Relaxed surfaces of FeNi2Ge3 (Pnma)

Miller indices refer to the conventional cell with roughly a = 5.4 Å, b = 9.8 Å, c = 5.9 Å. A slab's termination, or an adsorbate's site, needn't be the most stable one. Unless it was free, the lattice is the bulk crystal's, which may come from another functional.

A (010) slab (8 Fe, 24 Ge and 16 Ni atoms), relaxed in PBEsol:
48
Lattice="5.3832 0 0 0 5.8876 0 0 0 32.2374" pbc="T T F"
Ge 1.004 3.296 7.143
Ge 3.696 5.536 7.143
Ni 0.052 1.16 7.261
Ni 2.744 1.784 7.261
Fe 2.65 4.112 8.618
Fe 5.342 4.719 8.618
Ge 1.643 0.408 8.774
Ge 4.334 2.536 8.774
Ge 1.039 3.459 10.315
Ge 3.731 5.373 10.315
Ni 0.014 1.12 10.402
Ni 2.706 1.823 10.402
Ge 1.672 0.47 12.04
Ge 4.363 2.474 12.04
Ni 2.667 4.07 12.006
Ni 5.359 4.761 12.006
Fe 0.036 1.149 13.656
Fe 2.728 1.795 13.656
Ge 1.035 3.37 13.658
Ge 3.727 5.461 13.658
Ge 1.672 0.475 15.274
Ge 4.363 2.469 15.274
Ni 2.668 4.067 15.308
Ni 5.359 4.764 15.308
Ni 0.024 1.123 16.929
Ni 2.716 1.821 16.929
Ge 1.02 3.419 16.963
Ge 3.711 5.413 16.963
Ge 1.657 0.426 18.58
Ge 4.348 2.517 18.58
Fe 2.655 4.093 18.582
Fe 5.347 4.738 18.582
Ni 0.025 1.126 20.231
Ni 2.716 1.817 20.231
Ge 1.02 3.414 20.198
Ge 3.712 5.417 20.198
Ni 2.677 4.064 21.835
Ni 5.369 4.767 21.835
Ge 1.652 0.515 21.922
Ge 4.344 2.429 21.922
Ge 1.049 3.352 23.464
Ge 3.741 5.48 23.464
Fe 0.041 1.168 23.62
Fe 2.733 1.775 23.62
Ni 2.64 4.104 24.977
Ni 5.331 4.728 24.977
Ge 1.687 0.352 25.094
Ge 4.379 2.592 25.094

A (031) slab (16 Fe, 48 Ge and 32 Ni atoms), relaxed in PBEsol:
96
Lattice="5.3832 0 0 0 20.2251 0 0 0 24.6811" pbc="T T F"
Ge 3.647 6.719 7.138
Ge 4.428 16.831 7.138
Ge 4.395 10.081 7.203
Ge 3.68 20.193 7.203
Ge 4.421 3.264 7.273
Ge 3.654 13.376 7.273
Fe 2.741 4.731 7.896
Fe 5.334 14.843 7.897
Ni 5.346 8.037 7.971
Ni 2.729 18.149 7.971
Ni 0 1.282 8.054
Ni 2.692 11.395 8.054
Fe 5.268 5.302 8.225
Ni 2.766 8.701 8.177
Fe 2.807 15.415 8.225
Ni 5.309 18.813 8.177
Ni 2.782 1.919 8.33
Ni 5.292 12.031 8.33
Ge 1.071 3.351 8.904
Ge 1.652 6.71 8.878
Ge 1.026 10.02 8.898
Ge 1.62 13.464 8.904
Ge 1.04 16.822 8.879
Ge 1.666 20.132 8.898
Ge 3.68 5.174 10.013
Ge 4.318 8.539 10.016
Ge 4.395 15.287 10.013
Ge 3.757 18.651 10.016
Ge 4.383 1.81 10.083
Ge 3.692 11.923 10.083
Ni 0.038 6.541 10.724
Fe 2.634 9.942 10.699
Ni 2.654 16.654 10.725
Fe 0.057 20.054 10.7
Ni 2.656 3.19 10.769
Ni 0.035 13.302 10.769
Fe 2.718 0.39 10.962
Ni 0 3.799 11.042
Fe 5.357 10.503 10.961
Ni 2.692 13.911 11.042
Ni 2.691 7.127 11.067
Ni 0.001 17.24 11.068
Ge 1.061 1.749 11.827
Ge 1.025 8.575 11.838
Ge 1.631 11.861 11.827
Ge 1.666 18.687 11.838
Ge 1.644 5.179 11.934
Ge 1.048 15.292 11.935
Ge 4.335 0.133 12.747
Ge 3.74 10.246 12.746
Ge 4.358 6.851 12.843
Ge 3.717 16.963 12.843
Ge 3.752 3.564 12.854
Ge 4.323 13.677 12.854
Ni 2.691 1.514 13.639
Ni 2.693 8.298 13.613
Ni 0 11.626 13.639
Ni 5.382 18.41 13.614
Fe 0.027 4.922 13.719
Fe 2.665 15.035 13.72
Ni 5.348 2.123 13.912
Ni 2.727 12.235 13.912
Fe 2.749 5.484 13.981
Ni 5.345 8.884 13.956
Fe 5.326 15.596 13.982
Ni 2.73 18.997 13.957
Ge 1.691 3.503 14.598
Ge 1.001 13.615 14.598
Ge 0.988 0.138 14.668
Ge 1.066 6.886 14.665
Ge 1.703 10.251 14.668
Ge 1.626 16.999 14.665
Ge 3.763 1.962 15.777
Ge 4.358 5.406 15.783
Ge 3.731 8.716 15.802
Ge 4.312 12.074 15.777
Ge 3.717 15.518 15.783
Ge 4.343 18.828 15.803
Ni 0.091 3.394 16.351
Ni 2.601 13.507 16.351
Fe 2.576 0.011 16.456
Ni 2.617 6.724 16.504
Fe 0.116 10.123 16.456
Ni 0.074 16.837 16.504
Ni 2.692 4.03 16.627
Ni 0 14.143 16.627
Ni 0.037 7.389 16.71
Ni 2.654 17.501 16.71
Fe 0.049 0.582 16.785
Fe 2.642 10.695 16.784
Ge 1.729 2.049 17.408
Ge 0.962 12.162 17.408
Ge 0.988 5.345 17.478
Ge 1.736 8.706 17.543
Ge 1.703 15.457 17.478
Ge 0.956 18.819 17.543

A (101) slab (12 Fe, 36 Ge and 24 Ni atoms), relaxed in PBEsol:
72
Lattice="7.9777 0 0 0 9.8527 0 0 0 25.1908" pbc="T T F"
Ge 0.943 2.463 7.012
Ge 1.035 5.538 7.127
Ge 1.035 9.241 7.127
Ge 5.412 2.463 7.462
Ge 5.627 5.65 7.829
Fe 7.478 7.39 7.816
Ge 5.627 9.129 7.829
Ni 7.225 0.984 7.888
Fe 3.114 2.463 7.935
Ni 7.225 3.943 7.888
Ni 3.246 5.6 8.053
Ni 3.246 9.179 8.053
Fe 4.875 7.39 9.187
Ni 4.876 1.001 9.356
Fe 0.871 2.463 9.399
Ni 4.876 3.926 9.356
Ge 2.538 7.39 9.419
Ni 0.795 5.678 9.452
Ni 0.795 9.101 9.452
Ge 2.559 0.854 9.628
Ge 2.559 4.072 9.628
Ge 7.18 7.39 10.122
Ge 7.189 0.887 10.201
Ge 7.189 4.039 10.201
Ge 5.11 5.755 10.94
Ge 5.11 9.024 10.94
Ge 5.159 2.463 11.206
Ge 1.823 2.463 11.728
Ge 1.83 5.775 11.679
Fe 3.523 7.39 11.689
Ge 1.83 9.004 11.679
Ni 7.473 5.721 11.83
Ni 7.473 9.058 11.83
Ni 3.54 0.785 11.883
Fe 7.499 2.463 11.902
Ni 3.54 4.141 11.883
Ni 5.151 5.712 13.308
Fe 1.192 7.39 13.289
Ni 5.151 9.067 13.308
Ni 1.218 0.795 13.361
Ni 1.218 4.132 13.361
Ge 6.861 0.849 13.512
Fe 5.168 2.463 13.502
Ge 6.861 4.078 13.512
Ge 6.868 7.39 13.463
Ge 3.532 7.39 13.985
Ge 3.581 0.829 14.251
Ge 3.581 4.098 14.251
Ge 1.502 5.814 14.99
Ge 1.502 8.965 14.99
Ge 1.511 2.463 15.069
Ge 6.132 5.781 15.564
Ge 6.132 8.998 15.564
Ni 7.896 0.752 15.74
Ni 7.896 4.174 15.74
Ge 6.153 2.463 15.772
Ni 3.815 5.927 15.836
Fe 7.82 7.39 15.792
Ni 3.815 8.852 15.836
Fe 3.816 2.463 16.004
Ni 5.445 0.674 17.138
Ni 5.445 4.252 17.138
Ni 1.465 5.91 17.304
Fe 5.576 7.39 17.257
Ni 1.465 8.87 17.304
Ge 3.064 0.724 17.362
Fe 1.214 2.463 17.375
Ge 3.064 4.203 17.362
Ge 3.277 7.39 17.729
Ge 7.656 0.613 18.065
Ge 7.656 4.313 18.065
Ge 7.748 7.39 18.179

A (111) slab (12 Fe, 36 Ge and 24 Ni atoms), relaxed in PBEsol:
72
Lattice="7.9777 0 0 3.6325 10.6236 0 0 0 26.1634" pbc="T T F"
Ge 8.569 4.402 7.252
Ge 4.437 4.958 7.469
Fe 6.461 4.056 7.999
Ni 2.503 3.799 8.189
Ge 4.636 7.656 8.43
Ni 2.783 6.16 8.531
Ni 8.448 2.27 8.575
Ge 6.184 1.803 8.669
Ge 8.92 7.378 8.954
Ge 2.777 1.658 9.091
Ni 6.7 6.893 9.156
Ge 4.483 10.399 9.313
Fe 4.558 3.329 9.356
Ni 8.471 4.933 9.648
Fe 10.819 8.667 9.571
Ge 8.992 10.172 9.782
Ge 6.145 4.881 10.156
Ni 6.708 10.264 10.278
Ge 2.824 4.728 10.465
Ni 4.423 6.525 10.556
Ni 7.195 0.859 10.689
Ge 8.743 2.827 10.778
Fe 8.425 8.25 11.073
Ge 6.161 8.044 11.158
Fe 3.163 2.479 11.337
Ge 5.543 2.502 11.379
Ni 4.448 9.613 11.599
Ge 2.789 7.863 11.728
Ge 8.692 6.003 11.827
Ni 4.857 0.357 12.142
Ni 7.169 4.108 12.174
Ge 2.536 0.414 12.437
Ni 3.096 5.659 12.666
Ge 5.426 5.683 12.671
Ge 7.194 0.2 12.898
Fe 0.847 1.969 12.889
Fe 7.132 7.167 13.268
Ge 8.763 8.936 13.26
Ge 2.553 3.452 13.486
Ni 4.883 3.476 13.491
Ge 5.443 8.721 13.72
Ni 8.787 5.027 13.983
Ni 3.122 8.779 14.016
Ge 7.265 3.133 14.33
Ge 5.19 1.272 14.429
Ni 7.164 10.146 14.558
Ge 2.436 6.634 14.778
Fe 4.816 6.656 14.82
Ge 1.819 1.092 14.998
Fe 7.532 0.885 15.085
Ge 7.214 6.309 15.379
Ni 8.762 8.278 15.469
Ni 3.556 2.61 15.601
Ge 5.156 4.407 15.692
Ni 4.904 9.496 15.88
Ge 1.834 4.254 16.001
Ge 10.598 9.587 16.377
Ni 7.486 4.203 16.509
Fe 5.138 0.468 16.586
Fe 3.421 5.807 16.801
Ge 7.128 9.359 16.845
Ni 1.279 2.243 17.001
Ge 5.202 7.478 17.066
Ge 7.037 1.757 17.204
Ge 9.773 7.333 17.488
Ni 5.197 2.976 17.626
Ni 7.509 6.866 17.582
Ge 3.343 1.48 17.728
Ni 5.477 5.337 17.968
Fe 9.496 5.08 18.158
Ge 3.543 4.177 18.688
Ge 7.388 4.733 18.904

A (021) slab (12 Fe, 36 Ge and 24 Ni atoms), relaxed in PBEsol:
72
Lattice="5.3832 0 0 0 15.3536 0 0 0 26.0306" pbc="T T F"
Ge 3.7 4.008 7.322
Ge 4.396 7.61 7.72
Ni 2.57 2.081 7.862
Fe 5.288 5.523 8.099
Ni 5.327 2.588 8.218
Ge 0.977 0.437 8.256
Ge 3.67 10.947 8.426
Fe 2.833 5.977 8.548
Ni 2.711 8.795 8.755
Ge 1.575 4.012 8.89
Ge 4.356 14.347 8.895
Ni 5.3 9.39 9.07
Ge 1.047 7.292 9.404
Ni 5.36 12.175 9.378
Ge 3.692 2.225 9.815
Ni 2.773 12.705 9.766
Fe 2.644 0.138 9.955
Ge 1.618 10.634 9.994
Ge 4.407 5.57 10.292
Fe 5.361 0.719 10.434
Ni 0.035 3.478 10.739
Ge 1.019 13.956 10.655
Ge 3.746 8.885 10.852
Ni 2.693 4.049 11.053
Ni 2.65 6.802 11.213
Ge 1.66 1.88 11.48
Ge 4.369 12.239 11.48
Ni 0.002 7.324 11.649
Fe 0.041 10.162 11.773
Ge 3.711 0.191 12.064
Fe 2.723 10.661 12.097
Ge 1.056 5.256 12.186
Ni 2.649 13.484 12.404
Ge 1.665 8.618 12.666
Ge 4.305 3.501 12.835
Ni 5.38 13.995 12.849
Ni 0.003 1.358 13.182
Ge 1.079 11.853 13.196
Ge 3.718 6.736 13.365
Ni 2.734 1.87 13.626
Ge 4.327 10.098 13.845
Fe 2.66 4.693 13.933
Ge 1.673 15.163 13.966
Fe 5.342 5.192 14.258
Ni 5.381 8.03 14.381
Ge 3.724 13.473 14.55
Ge 1.014 3.114 14.551
Ni 2.733 8.551 14.818
Ni 2.691 11.305 14.978
Ge 1.637 6.469 15.178
Ni 5.348 11.876 15.291
Ge 4.364 1.398 15.375
Fe 0.022 14.636 15.596
Ge 0.976 9.783 15.738
Ge 3.765 4.72 16.036
Fe 2.739 15.216 16.075
Ge 1.691 13.129 16.215
Ni 2.61 2.649 16.265
Ge 4.336 8.062 16.626
Ni 0.023 3.179 16.652
Ni 0.083 5.963 16.96
Ge 1.027 1.006 17.135
Ge 3.809 11.341 17.141
Ni 2.673 6.558 17.276
Fe 2.55 9.377 17.484
Ge 1.713 4.406 17.605
Ni 0.056 12.766 17.813
Ge 4.406 14.917 17.774
Fe 0.097 9.83 17.931
Ni 2.812 13.273 18.168
Ge 0.987 7.742 18.311
Ge 1.684 11.346 18.708

A (011) slab (12 Fe, 36 Ge and 24 Ni atoms), relaxed in PBEsol:
72
Lattice="5.3832 0 0 0 11.4778 0 0 0 28.1994" pbc="T T F"
Ge 1.19 2.371 7.317
Ni 2.781 3.986 7.255
Ge 1.501 8.109 7.317
Ni 5.294 9.724 7.256
Ge 4.252 0.256 7.438
Ge 3.822 5.995 7.438
Ni 5.326 4.235 7.869
Ni 2.749 9.974 7.869
Fe 2.627 1.18 8.72
Fe 0.064 6.919 8.72
Ge 1.693 5.236 9.027
Ge 0.999 10.975 9.028
Fe 5.316 1.61 9.064
Fe 2.758 7.35 9.064
Ge 3.658 3.233 9.216
Ge 4.417 8.972 9.217
Ni 0.036 4.138 10.448
Ni 2.656 9.876 10.448
Ge 1.552 2.279 10.633
Ge 1.14 8.018 10.633
Ge 3.777 0.479 10.667
Ge 4.298 6.218 10.667
Ni 2.696 4.384 11.08
Ni 5.378 10.123 11.08
Ni 0.017 1.199 12.16
Ni 2.674 6.938 12.16
Ge 0.984 5.254 12.424
Ge 1.708 10.993 12.425
Ge 4.382 3.384 12.493
Ge 3.693 9.123 12.493
Ni 2.716 1.67 12.64
Ni 5.359 7.409 12.64
Fe 2.664 4.26 13.803
Fe 0.027 9.999 13.803
Ge 4.294 0.534 14.128
Ge 1.089 2.487 14.071
Ge 3.78 6.272 14.128
Ge 1.603 8.226 14.072
Fe 5.356 4.499 14.396
Fe 2.719 10.238 14.396
Ni 2.668 1.35 15.559
Ni 0.024 7.089 15.56
Ge 1.69 5.375 15.707
Ge 1.002 11.114 15.706
Ge 3.676 3.505 15.775
Ge 4.399 9.244 15.775
Ni 5.366 1.821 16.039
Ni 2.709 7.56 16.039
Ni 0.005 4.375 17.12
Ni 2.687 10.113 17.119
Ge 1.606 2.541 17.533
Ge 1.085 8.28 17.533
Ge 3.831 0.741 17.566
Ge 4.243 6.48 17.567
Ni 2.727 4.621 17.752
Ni 5.348 10.361 17.751
Ge 0.966 5.526 18.983
Ge 1.725 11.265 18.983
Fe 0.067 1.409 19.135
Fe 2.625 7.149 19.136
Ge 4.385 3.523 19.172
Ge 3.69 9.262 19.172
Fe 2.756 1.84 19.479
Fe 5.319 7.579 19.479
Ni 2.634 4.524 20.331
Ni 0.057 10.263 20.331
Ge 1.131 2.764 20.762
Ge 1.561 8.503 20.762
Ge 4.193 0.65 20.882
Ni 0.089 4.773 20.944
Ge 3.882 6.388 20.882
Ni 2.603 10.513 20.943

A (121) slab (16 Fe, 48 Ge and 32 Ni atoms), relaxed in PBEsol:
96
Lattice="7.9777 0 0 -0.7127 12.6575 0 0 0 26.8755" pbc="T T F"
Ge 1.262 12.189 7.27
Ni -0.093 10.373 7.504
Ge 0.115 8.095 7.623
Ni 6.367 6.58 7.673
Ge 2.306 9.72 7.821
Ge 4.527 7.735 8.084
Fe 2.271 7.403 8.348
Ni 4.162 5.367 8.445
Fe 2.871 1.246 8.467
Ge 4.548 2.921 8.512
Ge 1.87 5.016 8.465
Ni 3.482 11.637 8.475
Ge 6.549 4.634 8.827
Ge 0.986 2.54 8.989
Ni 6.412 8.717 9.232
Ge 6.17 0.033 9.285
Fe 0.573 0.197 9.297
Fe 0.188 6.407 9.329
Ni 6.727 2.373 9.408
Ge 0.101 10.468 9.728
Ge 4.682 10.148 9.923
Ni 2.852 3.537 10.173
Ge 2.105 12.321 10.187
Ni 2.375 9.884 10.279
Ni 4.103 7.796 10.449
Ni 4.464 1.439 10.466
Ge 1.778 7.586 10.649
Ge 4.446 5.39 10.727
Ge 6.513 7.183 10.992
Ge 1.142 4.971 11.134
Fe 6.787 4.832 11.209
Fe 6.394 11.178 11.17
Ni 0.51 2.662 11.445
Ni 0.082 8.993 11.524
Ge 0.672 0.315 11.68
Ge 6.151 2.578 11.657
Ge 2.846 2.202 12.1
Ge 4.787 12.602 12.099
Ni 2.82 6.219 12.368
Fe 4.162 10.284 12.383
Fe 4.433 3.939 12.514
Ni 2.43 12.547 12.471
Ge 1.866 10.168 12.622
Ge 4.435 7.973 12.763
Ge 6.441 9.81 13.052
Ge 1.094 7.553 13.329
Ni 7.169 1.142 13.392
Ni 6.765 7.444 13.396
Ge 6.17 5.105 13.545
Ni 0.499 5.214 13.478
Ni 0.095 11.515 13.483
Ge 0.823 2.848 13.822
Ge 2.828 4.685 14.111
Ge 5.397 2.489 14.252
Ni 4.834 0.111 14.404
Fe 2.831 8.718 14.36
Fe 3.102 2.374 14.491
Ni 4.444 6.439 14.506
Ge 2.477 0.055 14.776
Ge 4.418 10.455 14.774
Ge 1.113 10.08 15.217
Ge 6.592 12.343 15.194
Ni 7.182 3.665 15.35
Ni 6.753 9.995 15.429
Fe 0.87 1.48 15.705
Ge 6.122 7.686 15.74
Fe 0.476 7.825 15.665
Ge 0.751 5.475 15.882
Ge 2.818 7.268 16.147
Ge 5.485 5.071 16.226
Ni 3.161 4.862 16.425
Ni 2.8 11.219 16.408
Ni 4.889 2.774 16.595
Ge 5.159 0.337 16.688
Ni 4.412 9.12 16.701
Ge 2.582 2.51 16.951
Ge 7.162 2.189 17.145
Fe 7.076 6.25 17.546
Ni 0.537 10.285 17.467
Ni 0.852 3.94 17.642
Fe 6.691 12.461 17.578
Ge 1.093 12.624 17.59
Ge 6.278 10.118 17.884
Ge 0.715 8.023 18.047
Ni 3.782 1.021 18.399
Ni 3.102 7.291 18.429
Ge 5.394 7.642 18.409
Ge 2.716 9.736 18.363
Fe 4.392 11.412 18.408
Fe 4.993 5.255 18.526
Ge 2.737 4.922 18.79
Ge 4.957 2.938 19.053
Ni 0.897 6.078 19.201
Ge 7.148 4.563 19.251
Ni 7.357 2.284 19.37
Ge 6.002 0.469 19.605

A (120) slab (12 Fe, 36 Ge and 24 Ni atoms), relaxed in PBEsol:
72
Lattice="5.8876 0 0 0 14.5942 0 0 0 25.7082" pbc="T T F"
Ge 5.764 11.311 7.411
Ni 4.949 9.083 7.477
Ge 3.329 0.471 7.667
Ni 4.121 12.873 7.975
Ge 0.286 7.289 8.152
Fe 4.77 2.154 8.418
Ge 5.115 4.479 8.463
Fe 1.112 9.589 8.536
Ge 2.491 11.451 8.698
Ni 4.059 6.537 8.939
Ge 3.373 8.861 9.039
Ni 1.954 13.72 8.98
Ge 0.724 1.065 9.283
Ni 4.786 10.732 9.596
Ni 0.967 3.386 9.678
Ge 5.606 13.124 9.652
Ge 2.344 5.256 9.848
Fe 4.159 0.414 9.962
Fe 1.728 7.549 9.97
Ge 3.285 2.746 10.127
Ni 4.742 4.559 10.829
Ge 5.443 6.85 10.768
Ge 0.454 9.425 10.789
Ni 1.17 11.723 10.769
Ge 2.535 13.703 11.249
Ni 1.846 1.415 11.431
Ni 4.05 8.73 11.355
Ge 3.41 11.064 11.484
Ge 5.45 0.654 11.942
Ge 0.443 3.272 11.948
Fe 1.122 5.568 11.883
Fe 4.755 12.956 11.868
Ge 2.369 7.497 12.35
Ni 4.063 2.522 12.493
Ge 3.297 4.852 12.615
Ni 1.797 9.869 12.685
Ni 4.741 6.709 13.023
Ge 0.353 11.727 13.092
Ni 1.12 14.057 13.214
Ge 5.314 9.081 13.358
Ge 2.507 1.331 13.766
Fe 1.811 3.622 13.835
Fe 4.066 11.011 13.823
Ge 3.388 13.307 13.758
Ge 0.468 5.515 14.223
Ni 4.79 0.571 14.278
Ni 1.106 7.849 14.356
Ge 5.48 2.877 14.457
Ni 4.114 4.857 14.937
Ge 3.399 7.154 14.919
Ge 2.5 9.729 14.94
Ni 1.798 12.02 14.876
Ge 0.342 13.832 15.58
Fe 1.214 1.57 15.744
Fe 4.672 9.03 15.739
Ge 5.287 11.324 15.859
Ni 3.911 13.194 16.029
Ge 2.66 3.456 16.052
Ni 1.843 5.848 16.112
Ge 3.666 0.921 16.424
Ni 4.896 2.86 16.725
Ge 0.43 7.718 16.671
Ni 1.115 10.043 16.768
Ge 5.435 5.128 17.009
Fe 4.056 6.992 17.172
Ge 2.171 12.101 17.243
Fe 1.825 14.427 17.29
Ge 3.23 9.293 17.558
Ni 1.176 3.706 17.731
Ge 0.382 1.515 18.039
Ni 2.008 7.498 18.232
Ge 2.82 5.267 18.296
